Relaxed structures from a DFT study of an adlayer of cod on Ru(0001)

They can include metastable forms and reference structures, such as a clean host or a free molecule. Learned potentials proposed many of the starting structures, and made any amorphous part.

A slab (C32H48Ru64), relaxed in rev-vdW-DF2 with the first 32 atoms held:
144
Lattice="10.8425 0 0 -5.4212 9.3898 0 0 0 27.5" pbc="T T F"
Ru 0 1.565 6
Ru 2.711 1.565 6
Ru 5.421 1.565 6
Ru 8.132 1.565 6
Ru -1.355 3.912 6
Ru 1.355 3.912 6
Ru 4.066 3.912 6
Ru 6.777 3.912 6
Ru -2.711 6.26 6
Ru 0 6.26 6
Ru 2.711 6.26 6
Ru 5.421 6.26 6
Ru -4.066 8.607 6
Ru -1.355 8.607 6
Ru 1.355 8.607 6
Ru 4.066 8.607 6
Ru 1.355 0.783 8.138
Ru 4.066 0.783 8.138
Ru 6.777 0.783 8.138
Ru 9.487 0.783 8.138
Ru 0 3.13 8.138
Ru 2.711 3.13 8.138
Ru 5.421 3.13 8.138
Ru 8.132 3.13 8.138
Ru -1.355 5.477 8.138
Ru 1.355 5.477 8.138
Ru 4.066 5.477 8.138
Ru 6.777 5.477 8.138
Ru -2.711 7.825 8.138
Ru 0 7.825 8.138
Ru 2.711 7.825 8.138
Ru 5.421 7.825 8.138
Ru -4.053 8.617 10.248
Ru -1.339 8.613 10.248
Ru 1.344 8.606 10.244
Ru -0.003 1.553 10.264
Ru 2.73 1.563 10.292
Ru 5.412 1.555 10.285
Ru 8.15 1.557 10.257
Ru -1.34 3.915 10.265
Ru 1.36 3.909 10.253
Ru 4.08 3.917 10.256
Ru 6.783 3.914 10.276
Ru -2.704 6.24 10.273
Ru 0.024 6.249 10.305
Ru 2.7 6.228 10.282
Ru 5.444 6.247 10.264
Ru 4.077 8.621 10.276
Ru 1.359 0.786 12.297
Ru 6.798 0.794 12.284
Ru -0.017 3.114 12.318
Ru 5.416 3.134 12.309
Ru 8.144 3.1 12.316
Ru 2.724 3.157 12.312
Ru -1.348 5.476 12.325
Ru 4.105 5.471 12.298
Ru -2.694 7.845 12.289
Ru -0.015 7.837 12.313
Ru 2.696 7.818 12.295
Ru 5.448 7.818 12.3
Ru 9.496 0.676 12.52
Ru 6.825 5.443 12.521
Ru 4.072 0.828 12.555
Ru 1.37 5.458 12.584
H 2.908 7.886 14.149
C 3.24 8.989 14.244
H -2.589 7.675 14.338
H 5.182 8.067 14.287
H -0.168 8.565 14.434
C 4.675 9.075 14.378
H 7.661 2.96 14.465
H 2.912 4.125 14.511
C 1.839 4.379 14.495
C 7.724 5.146 14.544
C -1.079 9.203 14.456
H -0.028 3.272 14.57
C 6.444 5.775 14.644
C 4.525 1.21 14.715
H 5.55 1.596 14.688
H 1.44 2.329 14.716
H -2.268 5.833 14.651
H 6.751 0.326 14.799
H 4.335 5.497 14.81
C 1.546 5.748 14.776
H 6.469 6.85 14.843
H -3.147 9.244 14.894
C 0.983 3.268 15.046
H 5.279 4.028 15.03
H 2.414 6.38 14.986
C -2.315 8.54 15.004
H -1.707 3.673 15.132
C 8.044 3.786 15.121
C 7.749 0.263 15.245
H 0.858 0.726 15.32
C 5.259 5.101 15.28
H -0.48 5.403 15.298
H -0.018 7.09 15.305
H 8.077 1.291 15.414
C -0.178 0.458 15.538
H -0.722 1.407 15.614
C 0.326 6.093 15.589
H 3.713 2.932 15.725
H 2.737 1.486 15.927
C 3.77 1.845 15.857
H -1.796 6.958 16.382
C -2.346 7.91 16.406
H 6.48 3.086 16.452
C 7.494 3.492 16.547
H 2.594 7.887 16.493
C 0.777 3.236 16.605
H -3.382 7.567 16.563
C 2.199 8.913 16.61
H 4.959 8.05 16.725
H -0.237 3.612 16.834
C 5.115 5.324 16.816
H 1.129 8.808 16.84
H 0.789 2.188 16.932
C 5.196 9.111 16.916
H 5.564 1.485 17.03
H 8.11 2.692 16.988
H 4.5 6.221 16.981
C 4.475 1.563 17.202
H 4.502 4.501 17.221
C 0.477 6.083 17.151
C 1.77 3.993 17.431
H -4.644 9.131 17.367
C 7.454 4.658 17.485
H 0.52 7.111 17.527
C 6.387 5.455 17.612
H -0.457 5.662 17.567
C 1.631 5.297 17.691
C -1.923 8.587 17.674
C 8.303 0.198 17.765
C 9.633 0.288 17.9
H 4.372 2.444 17.859
H 2.605 3.438 17.86
C 4.053 0.371 18.008
H -2.503 4.848 18.103
H 2.363 5.811 18.321
H 6.421 6.269 18.345
H 7.664 0.655 18.528
H -2.092 7.913 18.526
H 10.041 0.819 18.767
H 4.271 0.487 19.076
